Relaxed point defects in Al3Te3Sb (Pc)

Each is one defect in a periodic cell, named by the atoms that it adds and removes. Nearby atoms may have rearranged, and its site needn't be the most stable one. Unless it was free, the lattice is the bulk crystal's, which may come from another functional.

One Te vacancy (Al24Sb8Te23, charge +2), loosely relaxed in r2SCAN+rVV10:
55
Lattice="4.9639 -8.5259 6.947 4.9639 8.5259 6.947 -4.7853 0 13.8376" pbc="T T T"
Al 2.457 -3.232 3.448
Sb 2.573 -3.199 6.091
Sb 2.564 5.366 6.125
Te 2.583 0.98 6.252
Al 1.285 3.211 6.93
Al 1.088 -1.162 6.956
Te 4.937 1.012 9.447
Te 5.042 -2.939 9.462
Te 1.417 -1.029 9.593
Sb 1.385 3.178 9.58
Te 4.94 5.54 9.564
Al 0.021 -3.141 10.363
Al 7.283 1.048 10.449
Al -0.058 1.075 10.385
Al 3.958 3.19 10.377
Al 3.545 -4.63 10.686
Te 3.696 -1.135 12.819
Te 3.743 7.509 12.856
Sb 0.129 -3.222 13.025
Te 0.269 0.974 13.037
Te 3.737 3.011 13.035
Sb 0.167 5.331 13.024
Te 3.709 -5.574 13.101
Te 7.561 0.975 13.114
Al -1.095 3.115 13.746
Al -1.275 -1.075 13.775
Al 6.251 3.152 13.814
Al 2.736 5.346 13.815
Al 2.667 -3.204 13.923
Al 6.032 -1.083 13.88
Te 2.581 -7.505 16.28
Te 2.564 1.032 16.31
Te -0.892 -1.146 16.447
Sb -0.991 3.216 16.417
Sb -1.031 -5.394 16.483
Te 6.378 -0.992 16.525
Sb 6.249 3.177 16.49
Te 2.501 5.549 16.473
Te 2.531 -3.04 16.563
Al 1.533 -5.405 17.298
Al 5.067 -3.162 17.315
Al 1.598 3.197 17.279
Al 4.87 1.038 17.399
Al -1.751 1.001 17.56
Te 1.354 -1.014 19.784
Te 1.316 7.546 19.828
Te 1.319 3.014 19.928
Te 1.336 -5.572 19.975
Te 5.188 0.976 20.029
Al 0.365 -3.204 20.639
Al 3.69 -1.103 20.816
Al 3.82 3.116 20.775
Al 0.36 5.355 20.751
Te 4.017 -1.011 23.466
Al 2.705 -3.148 24.276

One Te vacancy (Al24Sb8Te23, charge -2), loosely relaxed in r2SCAN+rVV10:
55
Lattice="4.9639 -8.5259 6.947 4.9639 8.5259 6.947 -4.7853 0 13.8376" pbc="T T T"
Al 2.457 -3.164 3.453
Al 2.271 1.053 3.503
Sb 2.559 -3.121 6.117
Te 2.167 1.272 6.152
Al 1.084 -1.016 6.938
Te 4.981 -7.515 9.284
Sb 1.342 3.22 9.337
Te 4.921 1.02 9.443
Te 4.956 -3.041 9.52
Te 1.403 -0.982 9.594
Te 4.909 5.473 9.578
Sb 1.594 -5.355 9.685
Al 0.22 -3.21 10.449
Al 7.267 1.105 10.432
Al -0.031 1.184 10.351
Al 3.82 3.159 10.373
Al 4.245 -5.441 10.691
Te 3.692 7.478 12.888
Sb 7.339 -3.247 13.039
Te 3.705 -1.103 12.967
Te 0.169 0.978 13.034
Sb 0.439 -3.268 13.116
Te 7.595 1.029 13.082
Te 3.796 3.005 13.062
Sb 0.189 5.311 13.082
Al 5.194 -5.077 13.203
Al -1.173 -1.214 13.876
Al 6.083 -1.051 13.871
Al -1.126 3.134 13.865
Al 2.76 5.307 13.88
Al 3.192 -3.482 13.994
Al 6.309 3.194 13.956
Te 2.588 -7.4 16.241
Te 2.602 1.05 16.342
Sb -1.017 -5.332 16.49
Te 6.378 -1.004 16.548
Sb -1.033 3.177 16.526
Te 2.656 5.47 16.545
Te 2.575 -2.956 16.579
Te -0.966 -1.014 16.552
Al 1.574 -5.293 17.292
Al 4.963 1.13 17.337
Al 1.549 3.173 17.313
Al 5.1 -3.217 17.356
Te 1.367 -0.986 19.814
Te 1.412 7.316 19.805
Te 1.337 -5.504 19.943
Te 5.201 1.017 20.004
Te 1.347 2.963 19.969
Al 0.357 -3.148 20.743
Al 3.723 -1.078 20.811
Al 3.881 3.191 20.765
Al 0.205 5.242 20.758
Te 4.014 -0.965 23.463
Al 2.65 -3.111 24.23

One Te vacancy (Al24Sb8Te23, charge +1, atomic moments summing to 0.3 μB), relaxed in r2SCAN+rVV10:
55
Lattice="4.9639 -8.5259 6.947 4.9639 8.5259 6.947 -4.7853 0 13.8376" pbc="T T T"
Al 2.19 1.001 3.434
Sb 2.594 -3.176 6.069
Te 2.607 0.966 6.107
Sb 2.588 5.312 6.074
Al 1.119 -1.098 6.907
Al 1.334 3.132 6.934
Te -2.344 1.02 9.338
Te 5.198 -2.854 9.363
Te 4.886 1.014 9.491
Te 1.363 -1.034 9.562
Sb 1.413 3.197 9.592
Te 4.965 5.554 9.56
Sb 1.518 -5.215 9.656
Al -0.011 -3.163 10.355
Al -0.029 1.094 10.414
Al 7.262 1.053 10.429
Al 3.982 3.227 10.42
Al 3.58 -3.956 11.041
Te 3.624 -1.486 12.648
Te 3.731 7.481 12.86
Sb 0.08 -3.252 13.035
Sb 0.185 5.316 13.027
Te 3.77 -5.642 13.058
Te 7.5 0.948 13.101
Te 0.275 0.962 13.06
Te 3.8 3.015 13.084
Al 6.026 -1.173 13.781
Al -1.085 3.115 13.805
Al 2.742 5.327 13.849
Al -1.256 -1.092 13.882
Al 6.315 3.194 13.914
Al 2.574 -3.443 14.028
Te 2.696 1.03 16.325
Te 6.332 -0.997 16.431
Sb -1.041 -5.39 16.48
Te -0.939 -1.01 16.524
Sb -1.041 3.081 16.458
Te 2.454 5.488 16.502
Te 2.494 -3.047 16.614
Al 1.519 -5.443 17.317
Al -2.276 -3.173 17.25
Al 5.061 -3.158 17.32
Al 1.528 3.114 17.274
Al 5.011 1.159 17.393
Te 1.418 -0.998 19.741
Te 1.356 7.536 19.845
Te 1.284 2.97 19.941
Te 1.338 -5.584 19.983
Te 5.231 0.989 20.034
Al 0.395 -3.188 20.58
Al 0.372 5.349 20.746
Al 3.735 -1.101 20.815
Al 3.784 3.083 20.767
Te 4.072 -0.965 23.467
Al 2.816 -3.179 24.202

One Te vacancy (Al24Sb8Te23, charge -1, atomic moments summing to 0.4 μB), relaxed in r2SCAN+rVV10:
55
Lattice="4.9639 -8.5259 6.947 4.9639 8.5259 6.947 -4.7853 0 13.8376" pbc="T T T"
Al 2.463 -3.157 3.456
Al 2.293 1.082 3.502
Sb 2.564 -3.113 6.119
Te 2.237 1.263 6.161
Al 1.083 -1.015 6.94
Sb 1.287 3.223 9.342
Te 4.912 1.006 9.426
Te 4.911 -7.472 9.458
Te 4.965 -3.027 9.577
Te 1.399 -0.982 9.593
Te 4.913 5.488 9.573
Sb 1.541 -5.335 9.672
Al -0.072 1.147 10.34
Al 3.833 3.162 10.315
Al 0.17 -3.19 10.423
Al 7.259 1.106 10.427
Al 4.146 -5.352 10.749
Te 3.74 -1.147 12.925
Te 3.696 7.477 12.889
Sb 7.41 -3.219 13.045
Te 0.204 0.988 13.015
Te 3.785 2.997 13.023
Sb 0.406 -3.277 13.086
Te 7.602 1.034 13.081
Sb 0.185 5.313 13.057
Al 5.402 -5.106 13.448
Al -1.115 3.133 13.844
Al 3.121 -3.485 13.905
Al -1.15 -1.186 13.882
Al 6.11 -1.05 13.872
Al 6.302 3.198 13.926
Al 2.754 5.3 13.863
Te 2.564 -7.422 16.215
Te 2.598 1.03 16.333
Sb -1.029 -5.331 16.488
Te 2.561 -3.005 16.509
Te 6.38 -1 16.541
Sb -1.023 3.185 16.504
Te 2.615 5.47 16.526
Te -0.968 -0.998 16.556
Al 1.552 -5.329 17.299
Al 5.069 -3.181 17.337
Al 4.95 1.124 17.338
Al 1.553 3.158 17.305
Te 1.367 -1.029 19.814
Te 1.435 7.353 19.823
Te 1.338 -5.533 19.961
Te 5.209 1.009 19.998
Te 1.35 2.957 19.963
Al 0.353 -3.185 20.772
Al 3.726 -1.081 20.808
Al 3.878 3.169 20.764
Al 0.264 5.256 20.76
Te 4.017 -0.958 23.463
Al 2.679 -3.11 24.233

One Sb vacancy (Al24Sb7Te24, charge +3), relaxed in r2SCAN+rVV10:
55
Lattice="4.9639 -8.5259 6.947 4.9639 8.5259 6.947 -4.7853 0 13.8376" pbc="T T T"
Al 1.744 0.411 3.796
Te -1.097 -0.989 5.965
Sb 2.567 -3.225 6.121
Te 2.624 1.013 6.17
Sb 2.572 5.288 6.195
Al 1.197 3.132 6.942
Al 1.213 -1.122 7.065
Te 4.94 -7.349 9.186
Te 4.97 1.04 9.344
Te -2.38 0.982 9.376
Te 4.782 -3.065 9.452
Te 4.952 5.479 9.537
Sb 1.31 -5.331 9.601
Sb 1.357 3.193 9.596
Te 1.509 -0.986 9.696
Al 3.852 -5.363 10.429
Al 0.115 -3.1 10.424
Al -0.045 1.065 10.406
Al 7.274 1.14 10.444
Al 3.94 3.16 10.354
Al 6.95 -2.565 10.692
Te 3.857 -1.03 12.852
Te 3.737 2.98 13.01
Te 3.676 -5.541 13.057
Sb 0.166 -3.137 13.083
Te 0.265 0.97 13.112
Te 7.584 1.008 13.092
Sb 0.221 5.439 13.065
Al -1.058 3.18 13.202
Al 2.763 -3.15 13.818
Al 2.84 5.334 13.772
Al -1.351 -1.071 13.89
Al 6.227 3.136 13.883
Al 6.145 -1.073 13.987
Te 2.565 1.01 16.321
Sb -0.992 -5.35 16.494
Te 2.557 -2.99 16.473
Te 2.561 5.58 16.452
Te -1.065 -0.979 16.574
Te 6.472 -0.981 16.623
Al 1.585 -5.361 17.203
Al -2.307 -3.215 17.303
Al 5.067 -3.118 17.311
Al 4.923 1.048 17.392
Al 2.242 3.214 17.463
Te 1.325 -1.007 19.733
Te 1.324 7.52 19.733
Te 1.363 -5.543 19.899
Te 1.387 2.995 19.923
Te 5.202 0.968 20.049
Al 0.371 -3.179 20.651
Al 0.401 5.359 20.719
Al 3.614 -1.047 20.819
Al 3.91 3.152 20.8
Te 3.951 -1.009 23.493

One Sb vacancy (Al24Sb7Te24, charge -3), relaxed in r2SCAN+rVV10:
55
Lattice="4.9639 -8.5259 6.947 4.9639 8.5259 6.947 -4.7853 0 13.8376" pbc="T T T"
Te 0.943 1.533 2.764
Sb 2.52 -3.183 6.073
Sb 2.509 5.294 6.072
Te 2.669 0.919 6.306
Al 1.131 -1.043 6.948
Al 1.34 3.033 6.909
Te 4.946 1.02 9.495
Sb 1.478 -5.436 9.573
Te 4.816 -2.823 9.567
Te 1.247 -1.122 9.62
Sb 1.343 3.133 9.582
Te 4.918 5.512 9.568
Al 4.145 -5.262 10.345
Al -0.002 -3.336 10.36
Al -0.131 1.032 10.419
Al 3.915 3.182 10.39
Al 7.301 1.054 10.476
Te 3.712 -1.047 12.909
Te 3.769 -5.513 13.003
Sb 0.146 -3.262 13.01
Te 0.144 0.944 13.035
Te 3.692 7.465 12.959
Te 7.584 0.946 13.141
Te 3.745 3 13.05
Sb 0.123 5.253 13.061
Al 2.716 -3.23 13.83
Al -1.266 -1.169 13.94
Al 6.069 -1.154 13.904
Al 6.268 3.139 13.861
Al 2.676 5.302 13.896
Al -1.192 3.077 14.001
Te 2.492 -7.49 16.34
Te 2.511 0.953 16.367
Te 2.55 -3.044 16.488
Te -0.939 -1.048 16.499
Al -1.515 2.998 16.499
Te 2.413 5.206 16.533
Te 6.354 -1.027 16.564
Al -2.274 -3.107 17.232
Al 1.485 -5.336 17.306
Al 4.854 1.068 17.341
Al 1.017 2.891 17.291
Al 5.047 -3.213 17.355
Te 1.361 -1.038 19.798
Te 1.357 7.453 19.827
Te 1.281 -5.489 19.926
Te 5.148 0.965 20.001
Te 1.299 2.974 20.001
Al 0.285 5.315 20.735
Al 0.292 -3.165 20.767
Al 3.689 -1.141 20.835
Al 3.798 3.114 20.783
Sb 3.892 3.16 23.436
Te 3.963 -1.031 23.49
Al 2.595 -3.256 24.131

One Sb vacancy (Al24Sb7Te24, charge +1), relaxed in r2SCAN+rVV10:
55
Lattice="4.9639 -8.5259 6.947 4.9639 8.5259 6.947 -4.7853 0 13.8376" pbc="T T T"
Al 2.449 -3.26 3.454
Al 1.822 0.43 3.796
Sb 2.63 5.178 5.746
Te -1.206 -0.96 5.979
Sb 2.486 -3.177 6.126
Te 2.599 0.95 6.211
Al 1.28 3.18 6.887
Al 1.083 -1.106 7.106
Te 4.991 -7.319 9.229
Te 4.933 1.036 9.367
Te 4.935 5.489 9.492
Sb 1.371 -5.304 9.562
Te 5.012 -2.988 9.56
Sb 1.363 3.191 9.563
Te 1.422 -0.949 9.753
Al 3.931 3.183 10.345
Al 3.925 -5.252 10.397
Al 0.099 -3.116 10.432
Al 7.285 0.985 10.382
Al -0.091 1.185 10.609
Te 3.748 -0.986 12.915
Te 3.723 -5.5 13.037
Te 7.574 0.963 13.036
Te 3.724 3.033 12.998
Sb 0.146 5.372 13.038
Sb 0.146 -3.093 13.095
Te 0.023 1.241 13.35
Al 6.163 -1.214 13.722
Al 2.739 -3.147 13.838
Al 6.23 3.121 13.841
Al 2.723 5.366 13.775
Al -1.347 -0.979 13.907
Al -1.333 3.524 14.352
Te 2.621 1.039 16.262
Te 2.59 -7.472 16.416
Te 6.462 -1.047 16.44
Sb -0.99 -5.418 16.52
Te 2.545 -2.989 16.493
Te 2.534 5.55 16.478
Te -1.046 -1.029 16.588
Al 1.579 -5.315 17.348
Al 5.062 -3.148 17.315
Al 4.997 1.042 17.297
Al 2.237 3.184 17.487
Te 1.345 -0.963 19.771
Te 1.314 7.516 19.76
Te 1.404 2.976 19.949
Te 1.328 -5.39 20.001
Te 5.235 1.031 19.963
Al 0.266 -3.088 20.729
Al 0.318 5.336 20.652
Al 3.709 -1.019 20.756
Al 3.925 3.179 20.814
Te 3.982 -1.097 23.393
Al 2.84 -3.565 23.659

One Sb vacancy (Al24Sb7Te24, charge -1), relaxed in r2SCAN+rVV10:
55
Lattice="4.9639 -8.5259 6.947 4.9639 8.5259 6.947 -4.7853 0 13.8376" pbc="T T T"
Te 0.837 1.475 2.594
Al 2.425 -3.117 3.422
Sb 2.627 5.183 5.713
Sb 2.439 -3.151 6.085
Te 2.695 0.938 6.332
Al 1.365 3.136 6.893
Al 1.018 -1.061 6.97
Te 4.964 -2.861 9.509
Te 4.949 1.014 9.54
Te 4.882 5.549 9.516
Sb 1.48 -5.381 9.555
Sb 1.386 3.155 9.579
Te 1.184 -1.048 9.67
Al 4.13 -5.225 10.361
Al -0.065 -3.305 10.377
Al 7.339 1.026 10.43
Al 3.95 3.207 10.406
Al -0.162 1.168 10.579
Te 3.726 -1.049 12.824
Te 3.801 -5.521 12.998
Sb 0.151 -3.133 13.029
Sb 0.099 5.33 13.03
Te 3.603 7.479 12.984
Te 7.623 0.95 13.091
Te 3.724 3.013 13.055
Te -0.047 1.281 13.328
Al 6.132 -1.217 13.684
Al 2.741 -3.201 13.797
Al 6.248 3.117 13.843
Al -1.281 -1.008 13.936
Al 2.622 5.291 13.935
Al -1.481 3.54 14.35
Te 2.575 0.903 16.299
Te 2.514 -7.459 16.397
Te 6.407 -1.044 16.398
Sb -1.049 -5.329 16.49
Te 2.585 -3.014 16.452
Te -0.861 -1.061 16.55
Te 2.306 5.109 16.581
Al 1.518 -5.279 17.299
Al 5.081 -3.18 17.312
Al 4.928 1.059 17.275
Al 1.047 2.676 17.42
Al -1.531 1.462 17.531
Te 1.368 -0.961 19.757
Te 1.352 7.5 19.833
Te 1.217 -5.371 19.93
Te 5.213 1.051 19.946
Te 1.347 2.956 20.083
Al 0.218 -3.055 20.69
Al 0.305 5.316 20.669
Al 3.732 -1.022 20.752
Al 3.868 3.189 20.772
Te 4.019 -1.061 23.387
Al 2.787 -3.514 23.592

One Sb vacancy (Al24Sb7Te24, charge +2, atomic moments summing to 0.3 μB), loosely relaxed in r2SCAN+rVV10:
55
Lattice="4.9639 -8.5259 6.947 4.9639 8.5259 6.947 -4.7853 0 13.8376" pbc="T T T"
Al 1.224 0.016 4.055
Te -0.857 -0.927 5.914
Sb 2.589 -3.241 6.114
Te 2.628 1.055 6.089
Sb 2.592 5.257 6.176
Al 1.209 3.126 6.971
Al 1.426 -1.075 7.159
Te 4.978 -7.334 9.137
Te 4.656 -3.172 9.348
Te 5.012 1.046 9.31
Te -2.382 0.967 9.384
Te 4.96 5.412 9.463
Sb 1.322 3.195 9.626
Te 1.516 -0.934 9.777
Al 3.908 3.131 10.307
Al 3.799 -5.435 10.38
Al 0.102 -3.056 10.434
Al 7.323 1.154 10.431
Al -0.086 1.103 10.515
Al 6.303 -2.179 11.039
Te 4.189 -1.08 12.696
Al -0.971 3.171 12.693
Te 3.683 -5.524 13.03
Te 3.748 3.013 12.976
Sb 0.192 -3.08 13.102
Te 7.654 1.074 13.099
Sb 0.23 5.478 13.109
Te 0.287 0.916 13.185
Al 2.862 5.385 13.676
Al 2.823 -3.131 13.75
Al 6.225 3.148 13.918
Al -1.378 -1.046 13.967
Al 6.398 -1.071 14.099
Te 2.521 0.967 16.313
Te 2.607 -2.948 16.414
Te 2.586 5.633 16.368
Sb -0.933 -5.345 16.489
Sb 6.189 3.186 16.591
Te -1.29 -0.926 16.659
Te 6.501 -0.931 16.711
Al 1.657 -5.342 17.235
Al -2.308 -3.253 17.288
Al 5.086 -3.091 17.377
Al 4.849 1.032 17.437
Al 2.422 3.239 17.386
Te 1.338 -1.045 19.71
Te 1.351 7.492 19.682
Te 1.476 3.001 19.838
Te 1.404 -5.568 19.891
Te 5.176 0.939 20.1
Al 0.41 -3.24 20.598
Al 0.419 5.323 20.629
Al 3.958 3.178 20.802
Al 3.573 -1.064 20.923
Te 3.682 -1.153 23.618

One Sb vacancy (Al24Sb7Te24, charge -2, atomic moments summing to 0.6 μB), relaxed in r2SCAN+rVV10:
55
Lattice="4.9639 -8.5259 6.947 4.9639 8.5259 6.947 -4.7853 0 13.8376" pbc="T T T"
Te 1.146 1.543 3.019
Sb 2.514 -3.185 6.063
Te 2.497 0.955 6.076
Sb 2.508 5.31 6.066
Al 1.075 -1.09 6.942
Al 1.296 3.107 6.942
Te 4.882 1.003 9.464
Sb 1.525 -5.464 9.564
Te 4.844 -2.86 9.572
Te 1.297 -1.089 9.602
Sb 1.353 3.119 9.604
Te 4.916 5.508 9.576
Al 0.074 -3.332 10.347
Al 4.161 -5.257 10.426
Al -0.136 1.026 10.426
Al 7.259 1.041 10.414
Al 3.922 3.18 10.409
Te 3.686 -1.063 12.905
Sb 0.132 -3.26 12.998
Te 0.144 0.945 13.043
Te 3.655 7.453 12.951
Te 3.736 -5.515 13.06
Te 7.542 0.937 13.081
Te 3.737 2.984 13.067
Sb 0.101 5.238 13.063
Al 2.676 -3.215 13.864
Al -1.275 -1.168 13.933
Al 6.044 -1.15 13.893
Al 6.267 3.132 13.851
Al 2.656 5.282 13.894
Al -1.223 3.061 13.968
Te 2.488 -7.519 16.352
Te 2.543 0.949 16.362
Te 2.529 -3.064 16.524
Te -0.903 -1.076 16.491
Te 6.359 -1.046 16.547
Al -1.368 3.089 16.486
Te 2.481 5.238 16.539
Al -2.274 -3.115 17.22
Al 1.454 -5.377 17.305
Al 4.883 1.052 17.344
Al 1.136 2.931 17.286
Al 5.039 -3.222 17.351
Te 1.337 -1.022 19.805
Te 1.246 -5.498 19.946
Te 1.329 7.483 19.872
Te 5.152 0.964 20.002
Te 1.284 2.977 19.993
Al 0.28 5.32 20.745
Al 0.281 -3.155 20.758
Al 3.68 -1.138 20.819
Al 3.789 3.11 20.763
Sb 3.869 3.149 23.416
Te 3.976 -1.01 23.47
Al 2.627 -3.224 24.133

One Al vacancy (Al23Sb8Te24, charge -3), relaxed in r2SCAN+rVV10:
55
Lattice="4.9639 -8.5259 6.947 4.9639 8.5259 6.947 -4.7853 0 13.8376" pbc="T T T"
Te -0.004 1.013 2.556
Al 2.411 1.207 3.44
Sb 2.586 -3.15 6.106
Te 2.61 1.019 6.138
Sb 2.572 5.334 6.081
Al 1.111 -1.069 6.922
Al 1.298 3.168 6.952
Te 4.97 -3.032 9.547
Te 4.944 1.024 9.458
Sb 1.389 -5.343 9.561
Te 1.386 -1.003 9.57
Sb 1.336 3.175 9.612
Te 4.936 5.479 9.571
Al 3.965 -5.333 10.372
Al 0.087 -3.166 10.364
Al 7.312 1.076 10.419
Al 3.904 3.166 10.4
Al -0.105 1.06 10.533
Te 3.735 -1.001 12.911
Te 3.735 7.541 12.872
Te 3.754 -5.461 13.041
Sb 0.17 -3.206 13.03
Te 0.186 0.997 13.083
Te 7.58 1.01 13.085
Te 3.743 3.082 13.054
Sb 0.062 5.117 13.136
Al -1.215 -1.035 13.81
Al 6.259 3.192 13.84
Al 2.612 5.426 13.795
Al 2.731 -3.15 13.884
Al 6.093 -1.092 13.875
Sb -1.009 3.184 16.168
Te 2.551 -7.458 16.35
Te 2.544 1.04 16.355
Sb -1.004 -5.342 16.481
Te 2.563 -3.038 16.53
Te -0.993 -1.004 16.498
Te 6.362 -0.996 16.533
Te 2.557 5.497 16.49
Al -2.295 -3.157 17.282
Al 4.883 1.095 17.348
Al 1.416 3.187 17.252
Al 1.537 -5.353 17.44
Al 5.066 -3.144 17.466
Te 1.349 7.501 19.836
Te 1.358 -0.99 19.862
Te 1.349 3.029 19.933
Te 1.445 -5.483 20.006
Te 5.182 0.989 19.998
Al 0.411 -3.241 20.691
Al 0.347 5.344 20.746
Al 3.762 -1.191 20.757
Al 3.851 3.14 20.77
Te 3.982 -1.018 23.454
Al 2.731 -3.273 24.182

One Al vacancy (Al23Sb8Te24, charge -2, atomic moments summing to 0.5 μB), relaxed in r2SCAN+rVV10:
55
Lattice="4.9639 -8.5259 6.947 4.9639 8.5259 6.947 -4.7853 0 13.8376" pbc="T T T"
Al 2.411 1.208 3.38
Sb 2.583 -3.191 6.097
Te 2.576 1.01 6.085
Sb 2.583 5.32 6.1
Al 1.103 -1.098 6.905
Al 1.287 3.156 6.937
Te 4.98 -7.464 9.388
Te 4.916 1.03 9.451
Sb 1.379 -5.373 9.574
Te 4.969 -3.014 9.571
Te 1.396 -1.021 9.551
Sb 1.333 3.145 9.599
Te 4.934 5.5 9.572
Al 3.961 -5.332 10.365
Al 0.096 -3.179 10.36
Al 7.27 1.077 10.438
Al 3.901 3.182 10.395
Al -0.098 1.029 10.513
Te 3.758 -1.007 12.912
Te 3.704 7.473 12.86
Te 3.743 -5.483 13.031
Sb 0.166 -3.21 13.026
Te 0.221 0.989 13.062
Te 7.576 1.005 13.097
Te 3.725 3.034 13.053
Sb 0.009 5.198 13.135
Al -1.215 -1.026 13.799
Al 2.731 -3.158 13.851
Al 6.104 -1.117 13.903
Al 6.239 3.168 13.857
Al 2.629 5.347 13.851
Sb -0.952 3.227 16.198
Te 2.545 -7.483 16.354
Te 2.54 1.038 16.357
Sb -1.018 -5.355 16.512
Te 2.524 -3.03 16.496
Te -0.985 -0.999 16.485
Te 2.553 5.504 16.518
Te 6.346 -1.039 16.576
Al -2.298 -3.149 17.272
Al 1.459 3.185 17.296
Al 1.537 -5.36 17.398
Al 5.006 -3.204 17.411
Al 4.871 1.065 17.367
Te 1.35 7.528 19.822
Te 1.296 -0.933 19.86
Te 1.803 -5.252 19.991
Te 5.186 0.955 20.021
Te 1.36 3.034 19.968
Al 0.391 -3.192 20.722
Al 3.656 -1.124 20.818
Al 3.871 3.129 20.792
Al 0.361 5.364 20.75
Te 3.965 -1.001 23.482
Al 2.726 -3.26 24.207

One interstitial Te atom (Al24Sb8Te25, charge -2), loosely relaxed in r2SCAN+rVV10:
57
Lattice="4.9639 -8.5259 6.947 4.9639 8.5259 6.947 -4.7853 0 13.8376" pbc="T T T"
Al 2.38 1.102 3.478
Sb 2.577 -3.183 6.057
Te 2.714 0.973 6.135
Sb 2.509 5.359 6.146
Al 1.18 -1.078 6.941
Al 1.262 3.085 6.899
Te 5.037 -7.444 9.333
Te -2.398 0.867 9.5
Te 5.018 1.062 9.54
Te 1.473 -0.993 9.593
Sb 1.427 3.194 9.575
Te 4.919 5.576 9.592
Al 0.153 -3.194 10.338
Al 7.416 -3.022 10.435
Al -0.025 1.093 10.379
Al 7.428 1.089 10.445
Al 3.985 3.232 10.412
Al 3.848 -5.608 10.68
Te 4.251 -3.093 10.937
Te 3.793 7.44 12.878
Sb 0.307 -3.192 12.979
Te 0.206 1.044 13.05
Te 7.651 1.014 13.116
Te 3.785 3.057 13.052
Te 3.717 -6.001 13.313
Al 3.049 -3.302 13.341
Te 3.655 -0.686 13.417
Al -1.193 -1.118 13.79
Al -1.128 3.211 13.845
Al 6.31 3.144 13.888
Al 2.713 5.343 13.86
Al 6.094 -1.015 13.967
Te 2.691 -3.191 16.125
Te 2.488 1.256 16.211
Te -0.978 -1.003 16.439
Sb -0.974 -5.294 16.456
Sb 6.323 3.078 16.546
Sb -1.062 3.271 16.525
Te 2.595 5.563 16.514
Te 6.387 -0.974 16.641
Al 1.647 -5.382 17.156
Al -2.321 -3.139 17.24
Al 5.041 -3.163 17.313
Al 4.777 1.072 17.349
Al 1.496 3.292 17.363
Te 1.609 -1.019 18.929
Te 1.375 -5.517 19.795
Te 1.391 7.494 19.828
Al 0.458 -3.07 20.021
Sb 5.097 -3.129 19.994
Te 5.034 0.955 20.002
Te 1.348 3.068 20.015
Al 3.899 3.201 20.739
Al 0.299 5.383 20.791
Al 3.4 -1.185 20.894
Te 1.294 -2.141 22.236
Te 4.267 -0.872 23.582

One interstitial Te atom (Al24Sb8Te25, charge -1, atomic moments summing to 0.6 μB), loosely relaxed in r2SCAN+rVV10:
57
Lattice="4.9639 -8.5259 6.947 4.9639 8.5259 6.947 -4.7853 0 13.8376" pbc="T T T"
Te 0.067 1.01 2.383
Al 2.37 1.102 3.48
Sb 2.567 -3.192 6.046
Te 2.712 0.987 6.136
Sb 2.551 5.368 6.121
Al 1.197 -1.073 6.948
Al 1.299 3.118 6.906
Te 5.895 -2.066 8.399
Te -2.374 0.885 9.461
Te 4.996 1.115 9.546
Te 1.495 -1.008 9.599
Sb 1.426 3.205 9.578
Te 4.917 5.602 9.596
Al 0.145 -3.19 10.331
Al 7.377 -3.012 10.396
Al -0.006 1.086 10.373
Al 3.974 3.275 10.436
Al 7.401 1.117 10.451
Al 3.833 -5.669 10.62
Te 4.36 -3.172 10.842
Te -3.548 -1.039 12.864
Te 3.809 7.479 12.886
Sb 0.302 -3.196 12.972
Te 0.237 1.032 13.04
Sb 0.14 5.385 13.049
Te 7.654 1.008 13.116
Te 3.777 3.07 13.073
Te 3.717 -5.891 13.291
Te 3.689 -0.734 13.34
Al 3.006 -3.261 13.399
Al -1.175 -1.111 13.803
Al -1.101 3.185 13.841
Al 6.307 3.137 13.882
Al 2.721 5.374 13.866
Al 6.127 -1.037 13.969
Te 2.652 -3.158 16.188
Te 2.446 1.217 16.263
Sb -0.973 -5.293 16.455
Te -0.961 -0.999 16.461
Sb 6.305 3.076 16.539
Sb -1.092 3.283 16.514
Te 2.585 5.562 16.515
Te 6.377 -0.978 16.639
Al 1.64 -5.392 17.167
Al -2.322 -3.135 17.232
Al 5.032 -3.162 17.313
Al 4.766 1.064 17.342
Al 1.473 3.295 17.36
Te 1.605 -1.057 19.03
Te 1.396 -5.575 19.813
Al 0.438 -3.16 20.038
Te 5.068 0.95 19.995
Te 1.355 3.066 20.011
Al 3.904 3.187 20.74
Al 0.324 5.386 20.797
Al 3.487 -1.157 20.909
Te 4.221 -0.876 23.569

One interstitial Sb atom (Al24Sb9Te24, charge +1), loosely relaxed in r2SCAN+rVV10:
57
Lattice="4.9639 -8.5259 6.947 4.9639 8.5259 6.947 -4.7853 0 13.8376" pbc="T T T"
Te -0.027 0.915 2.423
Al 2.335 -3.139 3.381
Al 2.295 1.017 3.446
Sb 2.486 -3.203 6.042
Te 2.608 0.951 6.098
Sb 2.555 5.319 6.061
Te -1.362 -0.866 6.625
Al 1.301 3.126 6.862
Al 1.232 -1.115 7.091
Sb -2.395 -0.432 9.407
Te 4.895 0.973 9.387
Te 4.938 -3.058 9.538
Sb 1.325 3.048 9.521
Te 4.843 5.567 9.456
Te 1.669 -1.141 9.684
Al 3.979 -5.407 10.213
Al 3.907 3.185 10.209
Al -0.122 0.828 10.297
Al 0.255 -3.276 10.377
Al 7.193 1.026 10.453
Te 3.805 -5.428 12.843
Te 3.779 -0.982 12.89
Te 3.746 3.047 12.882
Sb 0.198 -3.219 13.031
Te 0.177 0.981 12.957
Sb 0.117 5.314 13.002
Te 7.574 0.967 13.078
Al 2.763 -3.139 13.846
Al -1.252 -1.103 13.79
Al -1.143 3.118 13.787
Al 6.218 3.119 13.814
Al 6.104 -1.115 13.911
Al 2.648 5.21 13.882
Te 2.763 -6.191 16.011
Te 2.553 0.903 16.255
Te -1.018 -1.057 16.45
Te 2.516 -2.691 16.502
Sb -1.045 3.106 16.456
Sb 6.362 3.052 16.46
Te 2.677 5.054 16.532
Te 6.404 -1.093 16.576
Al 5.002 -3.256 17.268
Al 4.883 0.985 17.318
Al 1.458 2.883 17.389
Al 1.213 -4.848 17.467
Te 1.385 7.525 19.647
Te 1.293 -1.004 19.741
Te 1.255 -5.475 20.009
Te 5.15 0.969 19.986
Te 1.323 2.974 20.028
Al 0.334 5.368 20.623
Al 0.268 -3.121 20.737
Al 3.633 -1.098 20.761
Al 3.862 3.141 20.779
Te 3.873 -1.038 23.415
Sb 3.761 3.183 23.44
Al 2.638 -3.236 24.197
